Relaxed structures from a DFT study of the gas-phase reaction Si(CH3)2(N(CH3)2)2 + SiF(OH)(OSiH3)2 → Si(CH3)2(N(CH3)2)(OSiF(OSiH3)2) + HN(CH3)2; second reactant: a molecular model of a silanol beside a fluoride, surface modeled: silica

They can include metastable forms and fragments. Learned potentials proposed many of the starting structures.

A free molecule (4 C, 1 F, 18 H, 1 N, 3 O and 4 Si atoms, singlet), relaxed in ωB97X-D3(BJ):
31
pbc="F F F"
C 0.766 2.257 0.906
H -0.193 2.476 0.413
H 1.555 2.783 0.341
H 0.736 2.685 1.927
N 1.02 0.822 0.919
C 2.271 0.489 1.579
H 2.445 -0.595 1.559
H 3.118 0.971 1.058
H 2.296 0.826 2.634
Si -0.351 -0.226 1.025
C 0.197 -2.001 0.98
H -0.688 -2.645 0.853
H 0.701 -2.307 1.909
H 0.877 -2.191 0.135
C -1.435 0.12 2.497
H -1.779 1.166 2.495
H -2.326 -0.528 2.495
H -0.887 -0.057 3.437
O -1.286 0.096 -0.307
Si -0.907 0.37 -1.851
F -0.944 1.94 -2.119
O -2.012 -0.323 -2.8
Si -3.196 -1.435 -2.539
H -4.329 -0.82 -1.803
H -3.662 -1.92 -3.86
H -2.662 -2.575 -1.749
O 0.561 -0.172 -2.23
Si 2.159 0.142 -2.003
H 2.394 1.537 -1.565
H 2.73 -0.816 -1.027
H 2.83 -0.068 -3.311

The reactants' complex (6 C, 1 F, 25 H, 2 N, 3 O and 4 Si atoms, singlet), relaxed in ωB97X-D3(BJ):
41
pbc="F F F"
C 1.092 2.037 0.504
H 0.97 3.135 0.434
H 1.223 1.631 -0.508
H 2.019 1.833 1.066
N -0.051 1.396 1.155
C -0.259 1.918 2.505
H -0.486 3.002 2.508
H -1.086 1.388 2.996
H 0.647 1.761 3.114
Si -1.484 1.212 0.129
C -2.731 0.257 1.134
H -2.275 -0.611 1.637
H -3.191 0.893 1.906
H -3.538 -0.109 0.48
C -2.13 2.91 -0.31
H -1.37 3.544 -0.793
H -2.999 2.846 -0.984
H -2.454 3.429 0.607
N -1.086 0.356 -1.301
C -0.649 0.979 -2.532
H -1.239 0.614 -3.394
H 0.417 0.764 -2.749
H -0.767 2.07 -2.486
C -0.989 -1.092 -1.327
H -1.624 -1.518 -2.125
H 0.048 -1.431 -1.511
H -1.307 -1.524 -0.37
O 0.69 -1.147 1.61
H 0.414 -0.193 1.429
Si 2.022 -1.729 0.933
F 3.222 -1.751 1.983
O 2.519 -0.83 -0.322
Si 3.157 -1.011 -1.819
H 3.134 0.319 -2.478
H 4.556 -1.501 -1.737
H 2.348 -1.966 -2.619
O 1.793 -3.259 0.446
Si 0.621 -4.392 0.658
H -0.605 -4.014 -0.09
H 0.29 -4.54 2.097
H 1.138 -5.677 0.127
